Relaxed surfaces of Ge3As2Se6 (R-3m)

Miller indices refer to the conventional cell with roughly a = 3.9 Å, c = 59.1 Å. A slab's termination, or an adsorbate's site, needn't be the most stable one. Unless it was free, the lattice is the bulk crystal's, which may come from another functional.

A (0001) slab (2 As, 3 Ge and 6 Se atoms), relaxed in r2SCAN+rVV10 with the first 5 atoms held:
11
Lattice="3.8935 0 0 -1.9468 3.3719 0 0 0 30.1703" pbc="T T F"
Ge 0 0 11.736
Se 1.947 1.124 13.425
Ge 0 2.248 15.085
Se 0 0 16.745
Ge 1.947 1.124 18.434
Se 0 0 7.033
As 1.947 1.124 8.393
Se 0 2.248 10.166
Se 0 2.248 20.004
As 0 0 21.777
Se 1.947 1.124 23.137

A (0001) slab (4 As, 6 Ge and 12 Se atoms), relaxed in r2SCAN+rVV10 with the first 12 atoms held:
22
Lattice="3.8935 0 0 -1.9468 3.3719 0 0 0 49.1216" pbc="T T F"
Ge 0 2.248 15.085
Se 0 0 16.745
Ge 1.947 1.124 18.434
Se 0 2.248 20.054
As 0 0 21.812
Se 1.947 1.124 23.22
Se 0 2.248 25.901
As 0 0 27.31
Se 1.947 1.124 29.068
Ge 0 2.248 30.688
Se 0 0 32.377
Ge 1.947 1.124 34.036
Se 0 0 7.073
As 1.947 1.124 8.432
Se 0 2.248 10.209
Ge 0 0 11.773
Se 1.947 1.124 13.47
Se 0 2.248 35.652
Ge 0 0 37.349
Se 1.947 1.124 38.913
As 0 2.248 40.689
Se 0 0 42.048
